Relaxed structures from a DFT study of a Si dangling bond (backed by one Ge, one O and one Si) near the interface of HfO2/SiO2 on Si0.75Ge0.25(001) strained to Si

They can include metastable forms and reference structures, such as a clean host or a free molecule. Learned potentials proposed many of the starting structures, and made any amorphous part.

A reaction's end (Ge22H5Hf33O130SSi100, net moment 1 μB), relaxed in r2SCAN:
291
Lattice="10.8885 0 0 0 10.8885 0 1.0626 -0.3853 38.1647" pbc="T T T"
O 2.836 2.751 0.077
O 8.303 8.123 0.126
Si 4.04 3.851 0.224
Si 9.467 9.26 0.201
Si 1.586 1.736 0.323
Si 1.99 7.045 0.29
Si 4.062 9.375 0.276
Si 7.197 6.969 0.4
Si 7.494 1.79 0.483
Si 9.134 3.558 0.482
Ge 2.817 0.041 1.536
Si 0.234 8.124 1.493
Si 8.503 0.038 1.631
Si 5.668 2.76 1.604
Si 3.059 5.492 1.635
Ge 5.578 8.165 1.627
Ge 8.293 5.374 1.729
Ge 0.057 2.736 1.76
Si 4.285 1.358 2.93
Ge 1.548 4.192 2.988
Si 9.8 6.774 2.953
Si 1.508 9.504 2.964
Ge 7.01 9.598 2.963
Si 6.906 4.075 3.13
Si 4.325 6.79 3.106
Si 9.756 1.276 3.17
Ge 2.921 2.717 4.348
Ge 8.392 8.141 4.338
Si 5.602 0.023 4.363
Si 8.334 2.694 4.422
Si 0.191 5.487 4.422
Si 2.897 8.179 4.363
Si 5.638 5.453 4.509
Si 0.245 10.822 4.463
Si 6.964 1.345 5.747
Si 1.558 6.822 5.747
Si 1.578 1.347 5.792
Si 4.247 4.081 5.778
Si 9.725 4.078 5.767
Si 7.031 6.812 5.813
Si 4.271 9.531 5.754
Si 9.728 9.496 5.768
Ge 8.339 -0.023 7.13
Ge 5.598 2.693 7.139
Si 11.086 2.712 7.143
Si 5.638 8.174 7.146
Si 2.957 0.025 7.154
Ge 2.892 5.448 7.16
Si 8.399 5.452 7.157
Ge 11.057 8.115 7.154
Si 9.726 1.351 8.505
Ge 6.99 4.097 8.525
Si 4.307 6.795 8.528
Ge 1.565 9.533 8.513
Si 4.279 1.351 8.586
Si 1.53 4.064 8.55
Si 9.711 6.773 8.589
Si 6.975 9.514 8.55
Si 5.665 0.006 9.94
Si 11.03 -0.032 9.866
Ge 8.344 2.672 9.932
Si 2.934 2.755 9.92
Si 5.624 5.446 9.927
Si 11.081 5.414 9.939
Ge 2.954 8.149 9.937
Si 8.328 8.155 9.916
Si 1.552 1.304 11.131
Si 9.693 4.072 11.274
Si 1.55 6.783 11.3
Si 6.978 6.794 11.281
Si 4.362 9.517 11.295
Si 9.661 9.537 11.288
Si 6.985 1.327 11.391
Si 4.301 4.111 11.353
Ge 11.043 2.58 12.501
Ge 2.934 0.009 12.558
Si 11.035 8.16 12.586
Ge 8.319 5.431 12.686
Si 2.977 5.545 12.704
Ge 5.689 8.16 12.748
Si 8.339 -0.037 12.777
Si 5.647 2.721 12.757
Ge 1.581 3.986 13.788
Si 9.738 6.817 14.039
Si 1.522 9.447 14.013
Si 4.293 1.297 14.065
Si 9.751 1.306 14.07
Si 6.965 4.088 14.178
Si 4.221 6.949 14.214
Ge 7.07 9.493 14.327
H 1.154 8.274 14.984
Si 10.964 5.158 15.111
Si 2.644 2.461 15.215
Si 0.502 0.164 15.345
Si 8.722 2.974 15.328
Si 3.36 8.864 15.442
Si 5.158 10.462 15.421
Si 5.823 5.763 15.453
Si 8.271 7.794 15.619
O 1.552 1.36 15.714
O 9.861 4.101 15.779
O 7.064 6.732 15.902
H 2.502 5.262 16.177
S 1.522 6.163 16.348
O 3.054 3.246 16.583
O 8.21 2.197 16.674
H 5.443 0.059 16.801
O 11.176 10.319 16.805
O 5.083 5.411 16.871
O 2.609 8.914 16.928
O 8.932 8.042 17.107
Si 1.284 9.426 17.749
O 6.483 3.566 18.009
Si 2.594 3.314 18.14
Si 7.859 2.722 18.166
O 10.053 5.886 18.168
O 1.058 3.862 18.292
Si 5.306 4.642 18.271
Si 9.82 7.481 18.357
O 11.249 8.239 18.357
O 9.219 3.465 18.681
O 2.727 1.836 18.751
O 3.824 4.181 18.784
Si 10.513 4.465 18.829
O 1.871 10.254 19.005
O 7.416 1.525 19.134
O 5.932 5.562 19.449
Si 2.068 0.775 19.763
O 9.033 7.738 19.784
O 0.598 1.381 20.124
O 6.68 10.086 20.148
Si 7.539 0.566 20.418
O 10.732 4.738 20.397
O 9.145 0.308 20.571
Si 6.374 5.197 20.968
O 2.951 0.597 21.094
Si 10.386 1.076 21.24
O 7.822 4.551 21.248
Si 9.204 8.001 21.379
Hf 5.996 8.819 21.475
O 5.274 4.166 21.606
O 6.369 6.675 21.661
O 10.363 8.975 21.745
O 7.093 1.213 21.822
O 3.249 5.773 21.829
Hf 9.712 4.484 22
O 10.007 2.441 22.101
O 4.142 8.25 22.053
O 9.325 6.596 22.242
O 7.856 8.577 22.203
O 1.542 7.712 22.316
O 2.842 3.159 22.356
Si 3.881 4.381 22.367
O 11.017 0.297 22.516
Si 3.006 7.201 22.534
O 5.395 10.29 22.745
Hf 3.146 1.053 23.002
O 11.288 4.836 23.316
Hf 0.682 9.249 23.29
Hf 7.577 6.649 23.486
O 2.573 9.965 23.471
Hf 6.574 0.863 23.71
O 4.909 1.984 23.764
O 1.57 1.829 23.913
O 3.832 4.623 24.022
O 6.464 5.025 23.979
Hf 10.419 1.551 24.142
O 8.852 4.876 24.113
O 8.394 1.992 24.186
O 3.34 7.222 24.21
O 5.877 7.629 24.198
Hf 1.837 3.845 24.344
Hf 4.434 9.202 24.284
O 11.453 7.839 24.823
Hf 10.421 6.044 24.9
O 8.718 7.46 24.949
O 10.623 10.605 24.903
Hf 5.037 5.94 25.147
O 6.21 10.158 25.06
O 3.708 0.362 25.219
Hf 7.495 3.621 25.176
O 10.986 3.096 25.43
O 1.372 5.495 25.638
O 6.574 1.679 25.727
Hf 4.542 2.215 25.906
O 2.711 3.021 26.066
O 5.584 4.028 26.09
Hf 2.15 7.329 26.17
O 3.711 8.787 26.19
O 6.692 6.279 26.488
O 3.754 6.036 26.67
O 8.591 9.772 26.689
O 9.777 6 26.773
Hf 6.805 -0.243 26.926
Hf 8.287 7.591 26.946
O 1.444 0.781 27.007
O 1.272 9.124 27.031
Hf 10.509 10.421 26.953
O 7.989 3.763 27.069
Hf 3.009 10.481 27.066
O 9.912 1.456 27.188
Hf 0.928 2.72 27.319
O 4.685 0.882 27.52
O 6.483 8.814 27.719
Hf 6.5 4.916 28.052
O 1.939 6.91 28.233
O 9.964 7.949 28.183
O 7.261 1.13 28.361
O 10.38 3.916 28.365
Hf 8.867 2.496 28.538
O 2.231 3.794 28.48
O 4.897 3.653 28.596
Hf 3.365 5.475 28.649
O 8.011 6.174 28.711
Hf 9.942 5.856 28.913
O 5.213 6.38 29.01
O 2.759 9.726 29.026
O 10.609 10.337 29.036
Hf 0.823 8.513 29.139
Hf 5.591 1.877 29.367
O 0.915 1.867 29.504
Hf 5.754 8.322 29.549
O 7.288 3.469 29.563
O 5.402 10.479 29.823
O 3.72 1.505 30.055
O 11.059 6.935 30.274
O 9.27 1.883 30.433
Hf 2.348 2.967 30.357
O 2.902 5.108 30.538
O 7.37 8.194 30.526
Hf 10.89 0.49 30.744
Hf 3.599 10.359 30.679
O 9.523 4.667 30.894
O 4.388 8.463 31.045
O 0.906 9.359 31.047
O 5.838 2.504 31.397
Hf 7.918 3.241 31.553
O 1.936 0.853 31.757
O 1.041 3.686 31.805
Si 10.562 4.5 32.111
Si 7.696 8.398 32.094
O 3.486 3.373 32.23
O 7.058 4.926 32.224
Hf 11.149 7.864 32.299
O 9.867 0.088 32.431
O 2.377 7.208 32.416
O 9.157 7.838 32.363
O 7.446 9.947 32.459
Hf 2.498 5.179 32.612
Si 4.818 2.596 32.671
O 7.791 1.699 32.783
O 11.218 5.808 32.781
O 6.483 7.586 32.911
O 3.2 9.831 32.856
O 4.25 1.11 33.039
Si 8.392 0.239 33.072
Si 2.736 0.47 33.145
O 4.707 5.937 33.091
Hf 4.038 7.944 33.117
O 9.74 3.577 33.206
Si 6.357 5.932 33.24
O 5.426 3.315 34.004
O 11.182 8.714 34.091
O 1.908 0.771 34.46
O 2.422 5.175 34.573
O 8.245 0.049 34.695
O 7.167 5.828 34.653
Si 9.96 3.421 34.869
O 3.398 7.589 34.973
O 11.489 2.874 35.205
O 8.77 2.491 35.408
O 9.62 4.9 35.411
O 9.242 7.455 35.393
O 3.47 2.532 35.478
Si 5.097 2.786 35.528
Si 10.741 8.123 35.519
Si 1.938 1.952 35.58
Si 8.471 6.046 35.609
Si 2.421 6.425 35.595
Si 7.787 1.223 35.705
O 6.174 1.551 35.658
O 11.803 6.957 35.877
O 5.432 3.775 36.783
O 10.8 9.194 36.77
O 1.842 1.257 37.04
O 2.828 5.843 37.062
O 7.856 5.964 37.109
O 8.108 0.752 37.207
H 5.78 9.562 37.236
H 10.695 3.61 37.33
O 4.011 7.892 37.965

A reaction's end (Ge22H5Hf33O130SSi100, net moment 1 μB), relaxed in r2SCAN:
291
Lattice="10.8885 0 0 0 10.8885 0 1.0626 -0.3853 38.1647" pbc="T T T"
O 2.829 2.782 0.078
O 8.296 8.152 0.123
Si 4.038 3.876 0.222
Si 9.465 9.283 0.198
Si 1.583 1.763 0.327
Si 1.986 7.069 0.294
Si 4.054 9.403 0.273
Si 7.193 6.994 0.397
Si 7.492 1.815 0.486
Si 9.13 3.585 0.482
Ge 2.813 0.07 1.536
Si 0.23 8.15 1.495
Si 8.503 0.064 1.632
Si 5.664 2.787 1.603
Si 3.058 5.52 1.638
Ge 5.573 8.194 1.621
Ge 8.289 5.403 1.728
Ge 0.053 2.768 1.761
Si 4.278 1.39 2.931
Ge 1.541 4.227 2.993
Si 9.791 6.805 2.956
Si 1.503 9.537 2.963
Ge 7.003 9.628 2.962
Si 6.899 4.106 3.127
Si 4.321 6.824 3.105
Si 9.75 1.309 3.17
Ge 8.384 8.174 4.34
Si 5.595 0.057 4.364
Ge 2.915 2.75 4.35
Si 8.326 2.728 4.419
Si 0.182 5.523 4.427
Si 2.894 8.216 4.361
Si 0.24 -0.031 4.463
Si 5.634 5.487 4.506
Si 6.955 1.383 5.745
Si 1.546 6.872 5.745
Si 1.568 1.383 5.794
Si 4.24 4.12 5.776
Si 9.711 4.112 5.769
Si 7.023 6.845 5.815
Si 9.721 9.535 5.767
Si 4.265 9.568 5.759
Ge 8.331 0.016 7.126
Ge 5.593 2.733 7.139
Si 11.074 2.748 7.146
Ge 2.882 5.496 7.147
Si 2.945 0.06 7.158
Si 8.388 5.486 7.164
Si 5.634 8.21 7.151
Ge 11.051 8.165 7.162
Si 9.711 1.386 8.51
Si 1.515 4.123 8.533
Ge 6.976 4.137 8.538
Si 4.289 6.837 8.526
Si 6.981 9.549 8.55
Ge 1.55 9.585 8.537
Si 4.266 1.393 8.579
Si 9.705 6.814 8.586
Si 5.655 0.038 9.919
Si 11.011 0.023 9.897
Ge 8.34 2.713 9.941
Si 2.916 2.82 9.89
Si 5.597 5.491 9.93
Si 11.074 5.464 9.941
Ge 2.939 8.184 9.946
Si 8.337 8.193 9.924
Si 1.524 1.419 11.121
Si 9.688 4.127 11.279
Si 4.259 4.155 11.349
Si 1.54 6.817 11.326
Si 6.957 6.845 11.269
Si 4.349 9.564 11.283
Si 9.672 9.552 11.328
Si 6.969 1.354 11.371
Ge 2.91 0.103 12.484
Ge 11.044 2.687 12.556
Si 5.61 2.752 12.709
Ge 8.294 5.473 12.672
Si 2.95 5.578 12.742
Ge 5.663 8.191 12.744
Si 11.069 8.192 12.666
Si 8.305 -0.024 12.761
Ge 1.54 4.102 13.939
Si 1.591 9.616 13.879
Si 4.254 1.344 14.014
Si 9.72 1.325 14.022
Si 9.695 6.868 14.047
Si 6.917 4.102 14.121
Si 4.207 6.977 14.229
Ge 7.025 9.538 14.334
Si 2.624 2.469 15.223
Si 10.783 5.19 15.21
Si 0.464 0.197 15.295
Si 8.601 2.918 15.278
Si 3.255 8.889 15.349
Si 5.818 5.756 15.439
Si 5.067 10.485 15.36
Si 8.23 7.834 15.62
O 1.516 1.378 15.717
O 9.678 4.082 15.74
O 7.039 6.752 15.865
H 2.835 5.184 16.381
O 8.135 2.129 16.633
O 3.136 3.155 16.606
H 1.224 6.211 16.573
O 11.058 10.337 16.735
H 5.303 0.06 16.758
O 2.51 9.069 16.832
O 5.189 5.311 16.877
S 2.534 6.325 17.006
O 8.887 8.002 17.122
Si 1.194 9.487 17.689
Si 7.892 2.643 18.149
Si 2.636 3.279 18.146
O 6.516 3.482 18.099
O 10.126 5.849 18.133
O 1.09 3.832 18.231
Si 5.357 4.577 18.298
Si 9.828 7.438 18.326
O 11.243 8.218 18.25
O 9.261 3.406 18.608
O 2.725 1.809 18.782
O 3.883 4.104 18.811
Si 10.546 4.409 18.795
O 1.747 10.274 18.982
O 7.507 1.423 19.108
O 5.964 5.531 19.458
Si 2.029 0.762 19.774
O 9.085 7.679 19.778
O 0.582 1.407 20.152
O 6.703 10.03 20.154
Si 7.565 0.507 20.424
O 10.742 4.662 20.369
O 9.165 0.244 20.628
Si 6.4 5.155 20.976
O 2.913 0.534 21.098
Si 10.391 1.05 21.273
O 7.85 4.511 21.252
Si 9.237 7.96 21.375
Hf 6.017 8.769 21.483
O 5.298 4.126 21.613
O 6.391 6.631 21.672
O 10.392 8.937 21.744
O 7.092 1.184 21.806
O 3.269 5.732 21.836
Hf 9.742 4.453 21.996
O 10.008 2.409 22.139
O 4.158 8.21 22.052
O 9.356 6.557 22.242
O 7.886 8.53 22.195
O 1.56 7.67 22.327
O 2.859 3.119 22.352
Si 3.903 4.339 22.369
O 11.043 0.268 22.535
Si 3.026 7.16 22.538
O 5.419 10.247 22.743
Hf 3.146 1.016 22.999
O 11.312 4.808 23.314
Hf 0.702 9.213 23.297
Hf 7.603 6.612 23.487
O 2.593 9.924 23.477
Hf 6.586 0.832 23.7
O 4.917 1.944 23.753
O 1.586 1.802 23.926
O 3.854 4.579 24.026
O 6.484 4.991 23.985
O 8.874 4.842 24.115
Hf 10.433 1.52 24.167
O 8.406 1.948 24.195
O 3.363 7.184 24.215
O 5.9 7.598 24.194
Hf 1.854 3.816 24.349
Hf 4.453 9.167 24.286
O 11.471 7.807 24.83
Hf 10.44 6.012 24.904
O 8.739 7.43 24.949
O 10.642 10.568 24.913
Hf 5.054 5.91 25.148
O 6.219 10.134 25.061
O 3.714 0.337 25.219
Hf 7.511 3.587 25.179
O 11 3.076 25.437
O 1.391 5.466 25.642
O 6.581 1.654 25.723
Hf 4.552 2.189 25.896
O 2.723 2.996 26.076
O 5.6 4.001 26.097
Hf 2.168 7.302 26.176
O 3.725 8.762 26.191
O 6.706 6.26 26.49
O 3.773 6.01 26.674
O 8.6 9.749 26.687
O 9.794 5.977 26.777
Hf 6.818 -0.261 26.925
Hf 8.303 7.57 26.945
O 1.453 0.758 27.013
O 1.289 9.102 27.034
Hf 10.52 10.392 26.962
O 8.004 3.742 27.07
Hf 3.021 10.46 27.063
O 9.921 1.431 27.185
Hf 0.945 2.698 27.329
O 4.693 0.869 27.519
O 6.492 8.799 27.721
Hf 6.515 4.899 28.055
O 1.956 6.889 28.237
O 9.983 7.935 28.177
O 7.269 1.113 28.361
O 10.392 3.895 28.368
Hf 8.88 2.474 28.538
O 2.243 3.777 28.488
O 4.909 3.648 28.609
Hf 3.386 5.454 28.657
O 8.028 6.159 28.711
Hf 9.958 5.837 28.913
O 5.231 6.368 29.015
O 2.774 9.708 29.027
O 10.622 10.318 29.044
Hf 0.842 8.495 29.142
Hf 5.6 1.862 29.369
O 0.926 1.851 29.508
O 7.302 3.452 29.563
Hf 5.764 8.311 29.551
O 5.412 10.471 29.827
O 3.729 1.493 30.058
O 11.07 6.922 30.275
O 9.281 1.867 30.435
Hf 2.356 2.954 30.365
O 2.91 5.097 30.544
O 7.383 8.191 30.525
Hf 10.9 0.476 30.75
Hf 3.607 10.348 30.681
O 9.535 4.656 30.893
O 4.398 8.453 31.047
O 0.924 9.347 31.05
O 5.848 2.495 31.398
Hf 7.928 3.231 31.553
O 1.947 0.845 31.762
O 1.049 3.676 31.811
Si 10.571 4.493 32.112
Si 7.707 8.39 32.094
O 3.495 3.364 32.235
O 7.067 4.917 32.222
Hf 11.16 7.856 32.302
O 9.877 0.078 32.438
O 2.387 7.199 32.419
O 9.168 7.827 32.362
O 7.458 9.937 32.467
Hf 2.508 5.171 32.618
Si 4.829 2.589 32.673
O 7.801 1.691 32.783
O 11.228 5.8 32.782
O 6.493 7.577 32.907
O 3.211 9.825 32.86
O 4.262 1.104 33.045
Si 8.402 0.232 33.078
Si 2.748 0.463 33.15
O 4.716 5.929 33.094
Hf 4.049 7.938 33.118
O 9.743 3.575 33.207
Si 6.366 5.923 33.238
O 5.436 3.313 34.003
O 11.191 8.715 34.089
O 1.918 0.77 34.464
O 2.43 5.177 34.58
O 8.25 0.051 34.702
O 7.176 5.824 34.651
Si 9.965 3.424 34.87
O 3.408 7.59 34.974
O 11.493 2.876 35.202
O 8.773 2.496 35.408
O 9.627 4.904 35.411
O 9.249 7.46 35.39
O 3.475 2.536 35.477
Si 5.102 2.791 35.529
Si 10.747 8.129 35.518
Si 1.943 1.956 35.58
Si 8.479 6.051 35.608
Si 2.427 6.43 35.599
Si 7.79 1.228 35.708
O 6.178 1.556 35.664
O 11.809 6.964 35.878
O 5.434 3.788 36.779
O 10.804 9.206 36.765
O 1.842 1.27 37.044
O 2.832 5.857 37.069
O 7.861 5.978 37.108
O 8.112 0.765 37.212
H 5.767 9.591 37.23
H 10.693 3.635 37.329
O 4 7.92 37.965

A reaction's end (Ge22H5Hf33O130SSi100, net moment 1 μB), relaxed in r2SCAN:
291
Lattice="10.8885 0 0 0 10.8885 0 1.0626 -0.3853 38.1647" pbc="T T T"
O 2.843 2.758 0.077
O 8.313 8.129 0.126
Si 4.046 3.859 0.222
Si 9.475 9.267 0.2
Si 1.593 1.743 0.323
Si 1.997 7.052 0.29
Si 4.071 9.382 0.271
Si 7.205 6.976 0.4
Si 7.502 1.798 0.483
Si 9.143 3.566 0.48
Ge 2.827 0.049 1.533
Si 0.244 8.132 1.493
Si 8.512 0.047 1.631
Si 5.676 2.769 1.603
Si 3.067 5.501 1.635
Ge 5.587 8.175 1.624
Ge 8.303 5.382 1.728
Ge 0.065 2.746 1.759
Si 4.294 1.368 2.928
Ge 1.555 4.202 2.987
Si 9.81 6.782 2.952
Si 1.52 9.513 2.961
Ge 7.018 9.607 2.962
Si 6.915 4.084 3.128
Si 4.334 6.8 3.102
Si 9.765 1.286 3.169
Ge 2.93 2.728 4.345
Ge 8.402 8.151 4.335
Si 5.611 0.034 4.364
Si 8.343 2.705 4.421
Si 0.198 5.496 4.424
Si 2.91 8.192 4.361
Si 5.648 5.465 4.505
Si 0.257 10.833 4.459
Si 6.974 1.357 5.747
Si 1.567 6.837 5.741
Si 1.587 1.358 5.787
Si 4.256 4.095 5.773
Si 9.73 4.088 5.772
Si 7.04 6.824 5.809
Si 4.285 9.542 5.758
Si 9.739 9.509 5.763
Ge 8.353 -0.01 7.13
Si 0.207 2.719 7.142
Ge 5.607 2.707 7.136
Ge 11.066 8.128 7.15
Si 2.966 0.038 7.153
Ge 2.905 5.468 7.152
Si 8.399 5.464 7.161
Si 5.66 8.189 7.151
Si 9.738 1.358 8.512
Si 1.544 4.08 8.531
Ge 6.99 4.106 8.534
Si 4.325 6.808 8.524
Ge 1.567 9.549 8.51
Si 4.292 1.363 8.582
Si 9.716 6.79 8.582
Si 7.006 9.524 8.559
Si 5.686 0.019 9.932
Si 11.034 -0.028 9.88
Ge 8.353 2.685 9.937
Si 2.947 2.784 9.905
Si 11.087 5.421 9.915
Si 5.62 5.459 9.944
Ge 2.977 8.172 9.922
Si 8.362 8.173 9.938
Si 1.563 1.341 11.1
Si 9.7 4.095 11.271
Si 1.538 6.816 11.251
Si 6.99 6.811 11.278
Si 4.372 9.548 11.288
Si 9.689 9.546 11.346
Si 6.987 1.346 11.394
Si 4.286 4.127 11.364
Ge 2.953 0.078 12.524
Ge 11.037 2.581 12.484
Ge 8.333 5.455 12.688
Ge 5.706 8.183 12.736
Si 11.098 8.165 12.652
Si 8.333 -0.027 12.793
Si 5.652 2.745 12.76
Si 2.877 5.636 12.827
H 1.887 6.602 13.646
Ge 1.582 3.923 13.814
Si 1.663 9.535 13.894
Si 4.32 1.305 14.066
Si 9.782 1.288 14.073
Si 9.773 6.806 14.056
Si 7.007 4.078 14.172
Si 4.308 6.94 14.231
Ge 7.076 9.489 14.345
Si 10.973 5.124 15.126
Si 2.659 2.423 15.239
Si 0.551 0.118 15.308
Si 8.745 2.949 15.338
Si 3.31 8.804 15.405
Si 5.117 10.421 15.399
Si 5.889 5.745 15.464
Si 8.305 7.792 15.635
O 1.596 1.296 15.755
O 9.863 4.085 15.809
O 7.128 6.704 15.935
H 2.537 5.406 16.114
S 1.477 6.189 16.373
O 3.045 3.248 16.587
O 8.202 2.182 16.677
O 11.173 10.223 16.73
H 5.375 0.007 16.789
O 5.112 5.399 16.864
O 2.596 8.86 16.914
O 8.953 8.063 17.123
Si 1.286 9.398 17.731
O 6.472 3.543 18.025
Si 2.589 3.331 18.143
Si 7.854 2.708 18.169
O 10.043 5.889 18.178
O 1.049 3.864 18.294
Si 5.31 4.638 18.272
Si 9.821 7.485 18.377
O 11.252 8.241 18.399
O 9.21 3.462 18.681
O 2.734 1.863 18.776
O 3.818 4.207 18.778
Si 10.503 4.463 18.831
O 1.875 10.279 18.947
O 7.424 1.505 19.135
O 5.942 5.557 19.449
Si 2.064 0.777 19.749
O 9.023 7.734 19.798
O 0.588 1.366 20.114
O 6.679 10.071 20.152
Si 7.538 0.551 20.421
O 10.723 4.732 20.4
O 9.143 0.289 20.583
Si 6.375 5.188 20.969
O 2.935 0.575 21.087
Si 10.387 1.063 21.24
O 7.82 4.538 21.254
Si 9.197 7.994 21.393
Hf 5.993 8.805 21.479
O 5.27 4.158 21.601
O 6.368 6.664 21.666
O 7.089 1.202 21.822
O 3.242 5.761 21.832
O 10.356 8.967 21.758
Hf 9.709 4.473 22.005
O 10.007 2.43 22.101
O 4.139 8.237 22.055
O 7.85 8.567 22.216
O 9.321 6.586 22.252
O 1.538 7.702 22.319
O 2.84 3.146 22.35
Si 3.878 4.369 22.364
O 11.026 0.29 22.516
Si 3.002 7.189 22.537
O 5.39 10.279 22.746
Hf 3.142 1.04 22.993
O 11.286 4.825 23.318
Hf 0.682 9.24 23.296
Hf 7.573 6.638 23.493
O 2.574 9.954 23.473
Hf 6.572 0.851 23.709
O 4.904 1.969 23.761
O 1.573 1.819 23.915
O 3.831 4.609 24.02
O 6.46 5.012 23.982
Hf 10.42 1.542 24.141
O 8.85 4.866 24.119
O 8.394 1.982 24.187
O 3.336 7.21 24.213
O 5.873 7.617 24.203
Hf 1.836 3.834 24.345
Hf 4.431 9.191 24.288
O 11.451 7.83 24.828
Hf 10.42 6.035 24.902
O 10.622 10.597 24.904
O 8.717 7.451 24.953
Hf 5.033 5.927 25.149
O 6.209 10.147 25.061
O 3.706 0.349 25.222
Hf 7.493 3.61 25.178
O 10.986 3.085 25.431
O 1.37 5.484 25.64
O 6.571 1.669 25.726
Hf 4.538 2.204 25.901
O 2.709 3.013 26.068
O 5.581 4.016 26.093
Hf 2.148 7.32 26.173
O 3.708 8.777 26.194
O 6.691 6.269 26.489
O 3.752 6.026 26.673
O 8.59 9.765 26.69
O 9.776 5.992 26.776
Hf 6.804 -0.25 26.927
Hf 8.286 7.584 26.948
O 1.443 0.773 27.01
O 1.27 9.117 27.033
Hf 10.508 10.414 26.956
O 7.987 3.754 27.071
Hf 3.008 10.473 27.067
O 9.912 1.449 27.192
Hf 0.928 2.713 27.322
O 4.682 0.878 27.521
O 6.482 8.807 27.721
Hf 6.499 4.91 28.055
O 1.937 6.903 28.236
O 9.963 7.942 28.185
O 7.259 1.124 28.361
O 10.379 3.909 28.367
Hf 8.866 2.49 28.539
O 2.23 3.788 28.483
O 4.896 3.652 28.605
Hf 3.365 5.469 28.653
O 8.01 6.168 28.714
Hf 9.942 5.849 28.914
O 5.213 6.377 29.012
O 2.758 9.719 29.028
O 10.608 10.33 29.039
Hf 0.823 8.507 29.141
Hf 5.59 1.872 29.368
O 0.915 1.861 29.508
O 7.288 3.463 29.566
Hf 5.755 8.317 29.55
O 5.401 10.473 29.823
O 3.72 1.499 30.058
O 11.058 6.93 30.276
O 9.269 1.877 30.435
Hf 2.348 2.961 30.36
O 2.901 5.103 30.541
O 7.371 8.192 30.527
Hf 10.89 0.484 30.747
Hf 3.598 10.353 30.68
O 9.524 4.662 30.896
O 4.388 8.458 31.047
O 0.907 9.354 31.049
O 5.839 2.499 31.398
Hf 7.918 3.236 31.554
O 1.937 0.848 31.76
O 1.042 3.681 31.808
Si 10.563 4.496 32.112
Si 7.697 8.395 32.096
O 3.487 3.369 32.233
O 7.06 4.922 32.225
Hf 11.15 7.86 32.3
O 9.868 0.084 32.435
O 2.378 7.203 32.418
O 9.158 7.834 32.365
O 7.447 9.944 32.464
Hf 2.499 5.175 32.615
Si 4.82 2.592 32.672
O 7.791 1.696 32.787
O 11.219 5.804 32.782
O 6.484 7.583 32.912
O 3.202 9.828 32.859
O 4.252 1.107 33.043
Si 8.393 0.236 33.076
Si 2.738 0.466 33.147
O 4.709 5.933 33.095
Hf 4.04 7.94 33.118
O 9.74 3.574 33.208
Si 6.359 5.929 33.242
O 5.43 3.313 34.004
O 11.186 8.712 34.091
O 1.911 0.769 34.463
O 2.423 5.174 34.576
O 8.247 0.049 34.699
O 7.17 5.827 34.655
Si 9.963 3.421 34.87
O 3.4 7.589 34.974
O 11.491 2.873 35.204
O 8.772 2.492 35.411
O 9.624 4.901 35.41
O 9.245 7.457 35.394
O 3.473 2.534 35.478
Si 5.1 2.787 35.529
Si 10.745 8.124 35.519
Si 1.941 1.953 35.581
Si 8.475 6.047 35.609
Si 2.423 6.426 35.597
Si 7.789 1.224 35.708
O 6.177 1.552 35.662
O 11.805 6.958 35.88
O 5.436 3.781 36.78
O 10.805 9.199 36.768
O 1.846 1.261 37.042
O 2.832 5.847 37.064
O 7.863 5.967 37.111
O 8.112 0.755 37.21
H 5.787 9.567 37.229
H 10.705 3.618 37.329
O 4.019 7.898 37.962
